Crystal record: NdOAt (P4/nmm)

This crystal was modelled from LaOAt (P4/nmm; itself a constructed crystal) by replacing La by Nd.

rVV10: plane-wave DFT (our DFT code), gave the structure
HSE06+D3(BJ): hybrid DFT (our DFT code), relaxed for itself

Computing times, on virtual CPUs of a shared AMD EPYC server
Method | k-points | One run
rVV10 (our DFT code) | 6×6×3 | 56 s on 2 CPUs
r2SCAN+D3(BJ) (VASP) | 6×6×3 | not given
TASK (VASP) | 6×6×3 | not given
r2SCAN0 (our DFT code) | 4×4×2 | 4.5 min on 2 CPUs
HSE06+D3(BJ) (our DFT code) | 4×4×2 | 3.3 min on 6 CPUs
HSE06+D3(BJ) (VASP) | 4×4×2 | not given
One run is the wall time to compute the 6-atom cell from scratch, at fixed geometry with those k-points, plus any analysis of its bands, orbitals and charges, which differs between methods. Semilocal runs correct the energies, forces and stresses of HSE06+D3(BJ) (our DFT code) and HSE06+D3(BJ) (VASP) for a coarse k-mesh, and a single run's time leaves them out.

Spin-orbit coupling splits the 6p bands of At by 2 eV or more, so the gaps, masses and densities of states of a method without it are rough. rVV10: Without U the 4f levels lie too near the Fermi level. HSE06+D3(BJ): An open 4f shell can settle in one of several states, which need not be the lowest. HSE06+D3(BJ) (our DFT code): In tests on layered crystals, this functional made a layer's own lattice about 1% too small, and put the layers about 3% too close. The HSE06+D3(BJ) k-mesh is coarse, which can put its gap about 0.1 eV off. Bulk NdOAt was computed with parallel spins. At its relaxed geometry under rVV10, the lower of two antiparallel starts ends within 15 meV per magnetic atom, so the true order is left open. The geometry comes from the rVV10 functional, which tends to make lattice constants too large, by up to about 3%.

Property | rVV10 | HSE06+D3(BJ)
Band gap (eV) | 0.59 | 0.03
Formation energy (eV/atom) | −2.770 | n/a
Spin moment per atom (μB) | 1.00 | 1.00
Volume per atom (Å³) | 26.88 | 24.89

In rVV10 the valence edge is mainly Nd f; the conduction edge is mainly Nd f. r2SCAN0 typically makes a semiconductor's gap 0.7 eV too wide. The hybrid r2SCAN0 in our DFT code disagrees on the band gap, giving 4.55 eV. The hybrid HSE06+D3(BJ) in the program VASP disagrees on the band gap, giving 3.02 eV.

The crystal is tetragonal (P4/nmm). Its primitive cell in extended XYZ format, in Å:
6
Lattice="4.1416 0 0 0 4.1416 0 0 0 9.4033" pbc="T T T"
O 0 0 0
O 2.071 2.071 0
Nd 2.071 0 1.133
Nd 0 2.071 8.271
At 2.071 0 6.279
At 0 2.071 3.124